Relaxed structures: Fm-3m TbTe(100) on Fm-3m Cu(100)

5 cells of TbTe(100) on 16 of Cu(100), with [031] along [011]; the film is strained by +3.9% and +3.9% in the plane and −1.0% along its normal. The learned potential PET-MAD placed the film on the substrate, for up to three pairs of terminations. DFT then relaxed up to 6 Å on each side of the interface, with the rest of the substrate held and the rest of the film rigid, and the same atoms of each slab alone.

The interface (112 Cu, 20 Tb and 20 Te atoms), relaxed in r2SCAN+rVV10:
152
Lattice="10.0957 0 0 0 10.0957 0 0 0 35.84" pbc="T T F"
Cu 0 2.523 6.737
Cu 2.524 2.523 6.737
Cu 5.048 2.523 6.737
Cu 7.572 2.523 6.737
Cu 0 5.047 6.737
Cu 2.524 5.047 6.737
Cu 5.048 5.047 6.737
Cu 7.572 5.047 6.737
Cu 0 7.571 6.737
Cu 2.524 7.571 6.737
Cu 5.048 7.571 6.737
Cu 7.572 7.571 6.737
Cu 0 10.095 6.737
Cu 2.524 10.095 6.737
Cu 5.048 10.095 6.737
Cu 7.572 10.095 6.737
Cu 1.261 1.261 8.454
Cu 3.785 1.261 8.454
Cu 6.309 1.261 8.454
Cu 8.833 1.261 8.454
Cu 1.261 3.784 8.454
Cu 3.785 3.784 8.454
Cu 6.309 3.784 8.454
Cu 8.833 3.784 8.454
Cu 1.261 6.308 8.454
Cu 3.785 6.308 8.454
Cu 6.309 6.308 8.454
Cu 8.833 6.308 8.454
Cu 1.261 8.832 8.454
Cu 3.785 8.832 8.454
Cu 6.309 8.832 8.454
Cu 8.833 8.832 8.454
Cu 0.001 0.001 10.232
Cu 2.525 0.001 10.232
Cu 5.048 0.001 10.232
Cu 7.572 0.001 10.232
Cu 0.001 2.525 10.232
Cu 2.525 2.525 10.232
Cu 5.048 2.525 10.232
Cu 7.572 2.525 10.232
Cu 0.001 5.049 10.232
Cu 2.525 5.049 10.232
Cu 5.048 5.049 10.232
Cu 7.572 5.049 10.232
Cu 0.001 7.573 10.232
Cu 2.525 7.573 10.232
Cu 5.048 7.573 10.232
Cu 7.572 7.573 10.232
Cu 1.262 1.262 11.986
Cu 3.786 1.262 11.986
Cu 6.31 1.262 11.986
Cu 8.834 1.262 11.986
Cu 1.262 3.786 11.986
Cu 3.786 3.786 11.986
Cu 6.31 3.786 11.986
Cu 8.834 3.786 11.986
Cu 1.262 6.31 11.986
Cu 3.786 6.31 11.986
Cu 6.31 6.31 11.986
Cu 8.834 6.31 11.986
Cu 1.262 8.834 11.986
Cu 3.786 8.834 11.986
Cu 6.31 8.834 11.986
Cu 8.834 8.834 11.986
Cu 5.035 10.092 13.749
Cu 2.503 0.01 13.775
Cu 0 2.532 13.753
Cu 2.525 2.527 13.754
Cu 5.051 2.533 13.757
Cu 7.567 2.509 13.763
Cu 5.048 5.05 13.758
Cu 7.585 5.039 13.754
Cu 0.015 5.054 13.782
Cu 2.525 5.057 13.757
Cu 2.528 7.58 13.757
Cu 5.049 7.558 13.769
Cu 7.571 7.575 13.76
Cu 10.088 7.568 13.761
Cu 7.579 10.087 13.758
Cu 10.092 10.088 13.759
Cu 6.284 1.221 15.527
Cu 8.845 1.243 15.533
Cu 3.783 1.287 15.531
Cu 3.786 3.804 15.535
Cu 6.32 3.796 15.542
Cu 8.841 3.761 15.536
Cu 6.342 6.277 15.537
Cu 8.819 6.314 15.545
Cu 1.229 8.819 15.547
Cu 3.78 8.84 15.531
Cu 6.3 8.836 15.526
Cu 1.212 1.301 15.553
Cu 1.308 3.784 15.557
Cu 3.777 6.296 15.567
Cu 1.298 6.358 15.558
Cu 8.836 8.822 15.586
Cu 2.475 0.022 17.164
Cu 7.566 2.457 17.22
Cu 0.025 5.072 17.153
Cu 5.073 7.573 17.206
Cu 5.065 2.529 17.255
Cu 5.087 5.052 17.325
Cu 7.55 7.539 17.317
Cu 7.527 10.068 17.291
Cu 4.956 0.017 17.396
Cu 10.071 0.012 17.37
Cu 2.539 2.517 17.353
Cu 0.009 2.595 17.407
Cu 7.625 4.939 17.415
Cu 2.531 5.087 17.397
Cu 2.586 7.623 17.4
Cu 10.076 7.561 17.396
Tb 2.424 0.709 19.729
Tb 6.457 2.8 19.715
Tb 0.404 4.752 19.733
Tb 4.413 6.745 19.71
Tb 8.523 8.83 19.695
Te 3.404 3.734 19.887
Te 1.416 7.771 19.947
Te 9.504 1.749 19.956
Te 7.469 5.806 19.981
Te 5.465 9.825 20.009
Tb 3.426 3.762 22.944
Te 2.425 0.737 22.967
Tb 9.497 1.767 22.969
Te 6.461 2.761 22.961
Te 0.414 4.782 22.968
Tb 7.481 5.784 22.977
Te 4.453 6.795 22.956
Tb 1.429 7.807 22.964
Te 8.491 8.819 22.953
Tb 5.458 9.835 22.985
Te 9.501 1.746 25.953
Te 3.443 3.765 25.953
Te 7.481 5.784 25.953
Te 1.424 7.803 25.953
Te 5.462 9.822 25.953
Tb 2.436 0.735 26.186
Tb 6.474 2.754 26.186
Tb 0.416 4.773 26.186
Tb 4.455 6.792 26.186
Tb 8.493 8.812 26.186
Tb 9.499 1.741 28.845
Tb 3.442 3.76 28.845
Tb 7.48 5.779 28.845
Tb 1.423 7.798 28.845
Tb 5.461 9.818 28.845
Te 2.43 0.732 29.309
Te 6.469 2.751 29.309
Te 0.411 4.77 29.309
Te 4.45 6.789 29.309
Te 8.488 8.809 29.309

The strained slab of Fm-3m TbTe(100) alone (20 Tb and 20 Te atoms), relaxed in r2SCAN+rVV10:
40
Lattice="10.0957 0 0 0 10.0957 0 0 0 23.04" pbc="T T F"
Te 9.761 1.747 6.7
Te 3.691 3.766 6.701
Te 7.732 5.795 6.679
Te 1.674 7.816 6.712
Te 5.709 9.829 6.704
Tb 2.696 0.744 7.219
Tb 6.744 2.769 7.226
Tb 0.65 4.786 7.223
Tb 4.71 6.776 7.224
Tb 8.725 8.814 7.222
Tb 9.665 1.83 9.809
Tb 3.653 3.856 9.81
Tb 7.681 5.837 9.792
Tb 1.624 7.845 9.823
Tb 5.684 9.897 9.814
Te 2.626 0.803 10.138
Te 0.615 4.831 10.148
Te 4.663 6.872 10.147
Te 8.701 8.871 10.144
Te 6.657 2.824 10.15
Te 9.632 1.876 12.97
Te 3.575 3.895 12.97
Te 7.613 5.914 12.97
Te 1.556 7.934 12.97
Te 5.594 9.953 12.97
Tb 2.567 0.865 13.202
Tb 6.606 2.884 13.202
Tb 0.548 4.903 13.202
Tb 4.586 6.923 13.202
Tb 8.625 8.942 13.202
Tb 9.631 1.871 15.861
Tb 3.573 3.89 15.861
Tb 7.612 5.909 15.861
Tb 1.554 7.928 15.861
Tb 5.593 9.948 15.861
Te 2.562 0.862 16.325
Te 6.6 2.881 16.325
Te 0.543 4.901 16.325
Te 4.581 6.92 16.325
Te 8.62 8.939 16.325
